Relaxed surfaces of Ir2GeO6 (Cmmm)

Miller indices refer to the conventional cell with roughly a = 6.3 Å, b = 57.0 Å, c = 3.1 Å. A slab's termination, or an adsorbate's site, needn't be the most stable one. Unless it was free, the lattice is the bulk crystal's, which may come from another functional.

A (010) slab (6 Ge, 12 Ir and 36 O atoms), relaxed in RPBE:
54
Lattice="3.1258 0 0 0 6.437 0 0 0 42.6384" pbc="T T F"
O 1.563 0 7.107
Ge 0 0 8.143
O 0 2.026 8.231
O 0 4.411 8.231
Ge 1.563 3.219 8.515
O 1.563 0 9.574
O 1.563 3.219 10.356
Ir 1.563 0 11.532
O 0 1.287 11.55
O 0 5.15 11.55
Ge 0 3.219 11.604
O 1.563 3.219 12.779
O 1.563 0 13.527
Ir 0 0 14.789
O 0 1.975 14.802
Ir 1.563 3.219 14.821
O 0 4.462 14.802
O 1.563 0 16.056
O 1.563 3.219 16.81
Ir 1.563 0 18.057
O 0 1.246 18.06
Ir 0 3.219 18.066
O 0 5.191 18.06
O 1.563 3.219 19.327
O 1.563 0 20.054
Ir 0 0 21.319
O 0 1.971 21.319
Ir 1.563 3.219 21.319
O 0 4.466 21.319
O 1.563 0 22.585
O 1.563 3.219 23.312
Ir 1.563 0 24.581
O 0 1.246 24.578
Ir 0 3.219 24.573
O 0 5.191 24.578
O 1.563 3.219 25.828
O 1.563 0 26.582
Ir 0 0 27.85
O 0 1.975 27.836
Ir 1.563 3.219 27.817
O 0 4.462 27.836
O 1.563 0 29.111
O 1.563 3.219 29.859
Ge 0 3.219 31.034
Ir 1.563 0 31.106
O 0 1.287 31.089
O 0 5.15 31.089
O 1.563 3.219 32.283
O 1.563 0 33.064
Ge 1.563 3.219 34.123
O 0 2.026 34.407
O 0 4.411 34.407
Ge 0 0 34.495
O 1.563 0 35.53

A (010) slab with O added as an adsorbate (12 Ge, 24 Ir and 73 O atoms, net moment 0.3 μB), relaxed in RPBE with the first 94 atoms held:
109
Lattice="6.2515 0 0 0 6.437 0 0 0 42.6384" pbc="T T F"
O 1.563 0 5.858
O 4.689 0 5.858
Ge 0 0 6.894
Ge 3.126 0 6.894
O 0 2.026 6.983
O 3.126 2.026 6.983
O 0 4.411 6.983
O 3.126 4.411 6.983
Ge 1.563 3.219 7.266
Ge 4.689 3.219 7.266
O 1.563 0 8.325
O 4.689 0 8.325
O 1.563 3.219 9.107
O 4.689 3.219 9.107
Ir 1.563 0 10.283
Ir 4.689 0 10.283
O 0 1.287 10.301
O 3.126 1.287 10.301
O 0 5.15 10.301
O 3.126 5.15 10.301
Ge 0 3.219 10.355
Ge 3.126 3.219 10.355
O 1.563 3.219 11.53
O 4.689 3.219 11.53
O 1.563 0 12.278
O 4.689 0 12.278
Ir 0 0 13.539
Ir 3.126 0 13.539
O 0 1.975 13.553
O 3.126 1.975 13.553
Ir 1.563 3.219 13.572
Ir 4.689 3.219 13.572
O 0 4.462 13.553
O 3.126 4.462 13.553
O 1.563 0 14.807
O 4.689 0 14.807
O 1.563 3.219 15.56
O 4.689 3.219 15.56
Ir 1.563 0 16.808
Ir 4.689 0 16.808
O 0 1.246 16.81
O 3.126 1.246 16.81
Ir 0 3.219 16.816
Ir 3.126 3.219 16.816
O 0 5.191 16.81
O 3.126 5.191 16.81
O 1.563 3.219 18.077
O 4.689 3.219 18.077
O 1.563 0 18.804
O 4.689 0 18.804
Ir 0 0 20.069
Ir 3.126 0 20.069
O 0 1.971 20.069
O 3.126 1.971 20.069
Ir 1.563 3.219 20.069
Ir 4.689 3.219 20.069
O 0 4.466 20.069
O 3.126 4.466 20.069
O 1.563 0 21.335
O 4.689 0 21.335
O 1.563 3.219 22.061
O 4.689 3.219 22.061
Ir 1.563 0 23.331
Ir 4.689 0 23.331
O 0 1.246 23.328
O 3.126 1.246 23.328
Ir 0 3.219 23.322
Ir 3.126 3.219 23.322
O 0 5.191 23.328
O 3.126 5.191 23.328
O 1.563 3.219 24.578
O 4.689 3.219 24.578
O 1.563 0 25.332
O 4.689 0 25.332
Ir 0 0 26.599
Ir 3.126 0 26.599
O 0 1.975 26.585
O 3.126 1.975 26.585
Ir 1.563 3.219 26.566
Ir 4.689 3.219 26.566
O 0 4.462 26.585
O 3.126 4.462 26.585
O 1.563 0 27.861
O 4.689 0 27.861
O 1.563 3.219 28.608
O 4.689 3.219 28.608
O 0 1.287 29.838
O 3.126 1.287 29.838
Ge 0 3.219 29.783
Ge 3.126 3.219 29.783
O 0 5.15 29.838
O 3.126 5.15 29.838
Ir 1.563 0 29.855
Ir 4.689 0 29.855
O 1.563 3.219 31.05
O 4.689 3.219 30.958
O 1.563 0 31.753
O 4.689 0 31.767
Ge 4.689 3.219 32.804
O 3.202 1.995 33.014
O 6.176 1.995 33.014
Ge 1.563 3.219 33.046
O 3.202 4.442 33.014
O 6.176 4.442 33.014
Ge 3.154 0 33.253
Ge 6.223 0 33.253
O 1.563 0 34.21
O 4.689 0 34.283
O 1.563 3.219 34.859

A (010) slab with Cl added as an adsorbate (1 Cl, 12 Ge, 24 Ir and 72 O atoms, net moment 0.5 μB), relaxed in RPBE with the first 94 atoms held:
109
Lattice="6.2515 0 0 0 6.437 0 0 0 42.6384" pbc="T T F"
O 1.563 0 5.858
O 4.689 0 5.858
Ge 0 0 6.894
Ge 3.126 0 6.894
O 0 2.026 6.983
O 3.126 2.026 6.983
O 0 4.411 6.983
O 3.126 4.411 6.983
Ge 1.563 3.219 7.266
Ge 4.689 3.219 7.266
O 1.563 0 8.325
O 4.689 0 8.325
O 1.563 3.219 9.107
O 4.689 3.219 9.107
Ir 1.563 0 10.283
Ir 4.689 0 10.283
O 0 1.287 10.301
O 3.126 1.287 10.301
O 0 5.15 10.301
O 3.126 5.15 10.301
Ge 0 3.219 10.355
Ge 3.126 3.219 10.355
O 1.563 3.219 11.53
O 4.689 3.219 11.53
O 1.563 0 12.278
O 4.689 0 12.278
Ir 0 0 13.539
Ir 3.126 0 13.539
O 0 1.975 13.553
O 3.126 1.975 13.553
Ir 1.563 3.219 13.572
Ir 4.689 3.219 13.572
O 0 4.462 13.553
O 3.126 4.462 13.553
O 1.563 0 14.807
O 4.689 0 14.807
O 1.563 3.219 15.56
O 4.689 3.219 15.56
Ir 1.563 0 16.808
Ir 4.689 0 16.808
O 0 1.246 16.81
O 3.126 1.246 16.81
Ir 0 3.219 16.816
Ir 3.126 3.219 16.816
O 0 5.191 16.81
O 3.126 5.191 16.81
O 1.563 3.219 18.077
O 4.689 3.219 18.077
O 1.563 0 18.804
O 4.689 0 18.804
Ir 0 0 20.069
Ir 3.126 0 20.069
O 0 1.971 20.069
O 3.126 1.971 20.069
Ir 1.563 3.219 20.069
Ir 4.689 3.219 20.069
O 0 4.466 20.069
O 3.126 4.466 20.069
O 1.563 0 21.335
O 4.689 0 21.335
O 1.563 3.219 22.061
O 4.689 3.219 22.061
Ir 1.563 0 23.331
Ir 4.689 0 23.331
O 0 1.246 23.328
O 3.126 1.246 23.328
Ir 0 3.219 23.322
Ir 3.126 3.219 23.322
O 0 5.191 23.328
O 3.126 5.191 23.328
O 1.563 3.219 24.578
O 4.689 3.219 24.578
O 1.563 0 25.332
O 4.689 0 25.332
Ir 0 0 26.599
Ir 3.126 0 26.599
O 0 1.975 26.585
O 3.126 1.975 26.585
Ir 1.563 3.219 26.566
Ir 4.689 3.219 26.566
O 0 4.462 26.585
O 3.126 4.462 26.585
O 1.563 0 27.861
O 4.689 0 27.861
O 1.563 3.219 28.608
O 4.689 3.219 28.608
O 0 1.287 29.838
O 3.126 1.287 29.838
Ge 0 3.219 29.783
Ge 3.126 3.219 29.783
O 0 5.15 29.838
O 3.126 5.15 29.838
Ir 1.563 0 29.855
Ir 4.689 0 29.855
O 1.56 3.218 31.048
O 4.687 3.219 30.959
O 1.563 0 31.751
O 4.686 0 31.768
Ge 4.682 3.218 32.802
O 3.185 1.997 33.008
O 6.179 1.995 33.012
O 3.185 4.441 33.008
O 6.179 4.441 33.012
Ge 1.555 3.218 33.109
Ge 3.144 0 33.235
Ge 6.215 -0.001 33.247
O 1.555 0 34.203
O 4.677 0 34.272
Cl 1.561 3.218 35.318
